Relaxed structures: C2/m Nb2Se(100) on Pmc21 AlGaN2(010) [wurtzite (10-10)]

3 cells of Nb2Se(100) on 6 of AlGaN2(010), with [001] along [100]; the film is strained by +1.2% and −1.0% in the plane and −0.2% along its normal. The learned potential PET-MAD placed the film on the substrate, for up to three pairs of terminations. DFT then relaxed up to 6 Å on each side of the interface, with the rest of the substrate held and the rest of the film rigid, and the same atoms of each slab alone.

The interface (48 Al, 48 Ga, 96 N, 48 Nb and 24 Se atoms), relaxed in r2SCAN+rVV10:
264
Lattice="9.4244 0 0 0 10.1755 0 0 0 48" pbc="T T F"
N 0 1.965 7.045
N 3.142 1.965 7.045
N 6.283 1.965 7.045
N 0 7.053 7.045
N 3.142 7.053 7.045
N 6.283 7.053 7.045
Ga 0 0.17 7.258
Ga 3.141 0.17 7.258
Ga 6.282 0.17 7.258
Ga 0 5.258 7.258
Ga 3.141 5.258 7.258
Ga 6.282 5.258 7.258
Al 1.572 2.531 7.807
Al 4.713 2.531 7.807
Al 7.855 2.531 7.807
Al 1.572 7.619 7.807
Al 4.713 7.619 7.807
Al 7.855 7.619 7.807
N 1.571 4.422 7.913
N 4.713 4.422 7.913
N 7.854 4.422 7.913
N 1.571 9.51 7.913
N 4.713 9.51 7.913
N 7.854 9.51 7.913
N 1.57 1.895 9.649
N 4.712 1.895 9.649
N 7.853 1.895 9.649
N 1.57 6.983 9.649
N 4.712 6.983 9.649
N 7.853 6.983 9.649
Al 1.571 0.012 9.733
Al 4.712 0.012 9.733
Al 7.854 0.012 9.733
Al 1.571 5.1 9.733
Al 4.712 5.1 9.733
Al 7.854 5.1 9.733
Ga 0 2.53 10.576
Ga 3.141 2.53 10.576
Ga 6.282 2.53 10.576
N 0 4.499 10.558
N 3.141 4.499 10.558
N 6.282 4.499 10.558
Ga 0 7.618 10.576
Ga 3.141 7.618 10.576
Ga 6.282 7.618 10.576
N 0 9.587 10.558
N 3.141 9.587 10.558
N 6.282 9.587 10.558
Ga 0 0.002 12.416
Ga 3.141 0.002 12.416
Ga 6.283 0.002 12.416
N 0 1.963 12.445
N 3.141 1.963 12.445
N 6.283 1.963 12.445
Ga 0 5.09 12.416
Ga 3.141 5.09 12.416
Ga 6.283 5.09 12.416
N 0 7.051 12.445
N 3.141 7.051 12.445
N 6.283 7.051 12.445
Al 1.571 2.544 13.317
Al 4.712 2.544 13.317
Al 7.854 2.544 13.317
Al 1.571 7.632 13.317
Al 4.712 7.632 13.317
Al 7.854 7.632 13.317
N 1.571 4.433 13.354
N 4.712 4.433 13.354
N 7.854 4.433 13.354
N 1.571 9.52 13.354
N 4.712 9.52 13.354
N 7.854 9.52 13.354
Al 1.571 0 15.119
Al 4.712 0 15.119
Al 7.854 0 15.119
N 1.571 1.889 15.082
N 4.712 1.889 15.082
N 7.854 1.889 15.082
Al 1.571 5.088 15.119
Al 4.712 5.088 15.119
Al 7.854 5.088 15.119
N 1.571 6.976 15.082
N 4.712 6.976 15.082
N 7.854 6.976 15.082
Ga 0 2.546 16.02
Ga 3.141 2.546 16.02
Ga 6.283 2.546 16.02
N 0 4.507 15.991
N 3.141 4.507 15.991
N 6.283 4.507 15.991
Ga 0 7.634 16.02
Ga 3.141 7.634 16.02
Ga 6.283 7.634 16.02
N 0 9.595 15.991
N 3.141 9.595 15.991
N 6.283 9.595 15.991
Ga 0 0.002 17.851
Ga 3.141 0.002 17.851
Ga 6.283 0.002 17.851
N 0 1.963 17.88
N 3.141 1.963 17.88
N 6.283 1.963 17.88
Ga 0 5.09 17.851
Ga 3.141 5.09 17.851
Ga 6.283 5.09 17.851
N 0 7.051 17.88
N 3.141 7.051 17.88
N 6.283 7.051 17.88
Al 1.571 2.544 18.752
Al 4.712 2.544 18.752
Al 7.854 2.544 18.752
N 1.571 4.433 18.789
N 4.712 4.433 18.789
N 7.854 4.433 18.789
Al 1.571 7.632 18.752
Al 4.712 7.632 18.752
Al 7.854 7.632 18.752
N 1.571 9.52 18.789
N 4.712 9.52 18.789
N 7.854 9.52 18.789
N 1.571 1.889 20.517
N 4.712 1.889 20.517
N 7.854 1.889 20.517
N 1.571 6.976 20.517
N 4.712 6.976 20.517
N 7.854 6.976 20.517
Al 1.571 0 20.554
Al 4.712 0 20.554
Al 7.854 0 20.554
Al 1.571 5.088 20.554
Al 4.712 5.088 20.554
Al 7.854 5.088 20.554
N 0 4.507 21.427
N 3.141 4.507 21.427
N 6.283 4.507 21.427
N 0 9.595 21.427
N 3.141 9.595 21.427
N 6.283 9.595 21.427
Ga 0 2.546 21.456
Ga 3.141 2.546 21.456
Ga 6.283 2.546 21.456
Ga 0 7.634 21.456
Ga 3.141 7.634 21.456
Ga 6.283 7.634 21.456
Ga 9.416 0.002 23.28
N 3.127 1.958 23.299
N 6.292 1.96 23.323
N 9.396 1.955 23.288
Ga 3.132 5.083 23.282
Ga 6.289 5.077 23.31
Ga 9.417 5.083 23.289
N 0.003 7.041 23.305
N 3.149 7.038 23.287
N 6.303 7.049 23.328
Ga 3.133 10.174 23.287
Ga 6.294 10.168 23.309
Al 1.535 2.548 24.124
Al 4.702 2.559 24.139
Al 1.583 7.629 24.131
Al 7.865 2.536 24.216
N 1.56 4.429 24.224
N 4.689 4.446 24.223
Al 4.706 7.617 24.153
Al 7.886 7.646 24.184
N 1.555 9.507 24.214
N 4.695 9.503 24.207
N 7.874 4.428 24.25
N 7.883 9.539 24.267
N 1.438 1.849 25.835
N 4.709 1.865 25.88
N 1.659 6.945 25.863
Al 4.734 -0.001 25.988
N 7.888 1.887 26.047
Al 1.599 5.063 26.011
N 4.694 6.956 25.96
N 7.888 6.958 25.973
Al 1.48 10.152 25.988
Al 4.684 5.03 26.055
Al 7.825 5.073 26.053
Al 7.874 10.149 26.115
Ga 6.295 7.745 26.622
Ga 3.054 2.362 26.717
Ga 6.252 2.625 26.738
N 6.266 4.466 26.791
Ga 3.143 7.768 26.818
N 6.275 9.564 26.788
N 3.092 4.312 26.879
Ga 0.117 7.455 26.9
N 3.094 9.744 26.855
Ga 0.055 2.637 26.989
N 0.015 4.659 26.983
N 0.016 9.444 27.006
Nb 2.774 0.352 28.914
Nb 2.711 3.81 28.966
Nb 0.247 5.367 29.046
Se 4.859 2.077 29.082
Nb 0.332 9.047 29.103
Se 4.67 5.517 29.208
Se 4.655 8.763 29.244
Nb 2.485 7.074 29.345
Nb 0.498 2.015 29.598
Se 7.792 0.427 29.916
Se 7.796 3.728 29.922
Se 7.819 7.181 29.872
Nb 5.39 0.381 31.027
Nb 5.389 3.745 31.033
Nb 5.42 7.142 31.106
Nb 3.025 2.075 31.416
Nb 2.978 8.871 31.433
Nb 2.991 5.437 31.456
Nb 0.701 3.802 31.619
Nb 0.64 7.186 31.599
Nb 0.721 0.372 31.656
Nb 7.743 5.486 31.927
Nb 7.752 8.864 31.929
Nb 7.761 2.087 32.006
Se 5.314 2.05 33.049
Se 5.307 5.429 33.068
Se 5.309 8.853 33.055
Nb 3.338 0.33 33.801
Nb 0.976 2.115 33.828
Nb 3.338 3.722 33.801
Nb 0.976 5.507 33.828
Nb 3.338 7.114 33.801
Nb 0.976 8.899 33.828
Se 8.389 0.413 33.965
Se 8.389 3.805 33.965
Se 8.389 7.197 33.965
Se 5.053 0.342 36.047
Se 5.053 3.734 36.047
Se 5.053 7.126 36.047
Nb 0.676 0.421 36.22
Nb 3.043 2.029 36.189
Nb 0.676 3.813 36.22
Nb 3.043 5.421 36.189
Nb 0.676 7.205 36.22
Nb 3.043 8.813 36.189
Se 8.136 2.085 36.997
Se 8.136 5.477 36.997
Se 8.136 8.869 36.997
Nb 5.737 2.049 38.038
Nb 5.737 5.44 38.038
Nb 5.737 8.832 38.038
Nb 3.336 0.356 38.325
Nb 3.336 3.748 38.325
Nb 3.336 7.14 38.325
Nb 0.98 2.082 38.613
Nb 0.98 5.474 38.613
Nb 0.98 8.866 38.613
Nb 8.029 0.38 39.008
Nb 8.029 3.771 39.008
Nb 8.029 7.163 39.008
Se 5.639 0.357 40.127
Se 5.639 3.748 40.127
Se 5.639 7.14 40.127
Nb 3.602 2.056 40.477
Nb 3.602 5.448 40.477
Nb 3.602 8.839 40.477
Nb 1.392 0.369 40.807
Nb 1.392 3.761 40.807
Nb 1.392 7.153 40.807
Se 8.774 2.069 40.984
Se 8.774 5.461 40.984
Se 8.774 8.852 40.984

The strained slab of C2/m Nb2Se(100) alone (48 Nb and 24 Se atoms), relaxed in r2SCAN+rVV10:
72
Lattice="9.4244 0 0 0 10.1755 0 0 0 25.6" pbc="T T F"
Se 4.686 2.063 6.833
Se 4.685 5.455 6.833
Se 4.686 8.847 6.833
Nb 2.653 0.371 7.019
Nb 2.653 3.763 7.019
Nb 2.653 7.155 7.019
Nb 0.456 2.073 7.3
Nb 0.456 5.465 7.3
Nb 0.456 8.857 7.3
Se 7.823 0.384 7.681
Se 7.823 3.776 7.681
Se 7.823 7.167 7.681
Nb 5.432 0.36 8.813
Nb 5.432 3.752 8.813
Nb 5.432 7.144 8.813
Nb 3.009 2.054 9.19
Nb 3.009 5.446 9.19
Nb 3.009 8.838 9.19
Nb 0.689 0.386 9.444
Nb 0.689 3.778 9.444
Nb 0.689 7.169 9.444
Nb 7.695 2.082 9.745
Nb 7.695 5.474 9.745
Nb 7.695 8.865 9.745
Se 5.285 2.047 10.813
Se 5.285 5.439 10.813
Se 5.285 8.831 10.813
Nb 3.317 0.318 11.593
Nb 0.955 2.103 11.62
Nb 3.317 3.71 11.593
Nb 0.955 5.495 11.62
Nb 3.317 7.102 11.593
Nb 0.955 8.886 11.62
Se 8.368 0.401 11.757
Se 8.368 3.793 11.757
Se 8.368 7.184 11.757
Se 5.032 0.33 13.839
Se 5.032 3.722 13.839
Se 5.032 7.114 13.839
Nb 0.655 0.409 14.012
Nb 3.022 2.017 13.981
Nb 0.655 3.801 14.012
Nb 3.022 5.409 13.981
Nb 0.655 7.193 14.012
Nb 3.022 8.8 13.981
Se 8.115 2.073 14.789
Se 8.115 5.465 14.789
Se 8.115 8.857 14.789
Nb 5.716 2.036 15.83
Nb 5.716 5.428 15.83
Nb 5.716 8.82 15.83
Nb 3.315 0.344 16.117
Nb 3.315 3.736 16.117
Nb 3.315 7.128 16.117
Nb 0.958 2.07 16.405
Nb 0.958 5.462 16.405
Nb 0.958 8.854 16.405
Nb 8.008 0.367 16.8
Nb 8.008 3.759 16.8
Nb 8.008 7.151 16.8
Se 5.618 0.344 17.919
Se 5.618 3.736 17.919
Se 5.618 7.128 17.919
Nb 3.581 2.044 18.269
Nb 3.581 5.435 18.269
Nb 3.581 8.827 18.269
Nb 1.371 0.357 18.599
Nb 1.371 3.749 18.599
Nb 1.371 7.141 18.599
Se 8.753 2.057 18.776
Se 8.753 5.449 18.776
Se 8.753 8.84 18.776
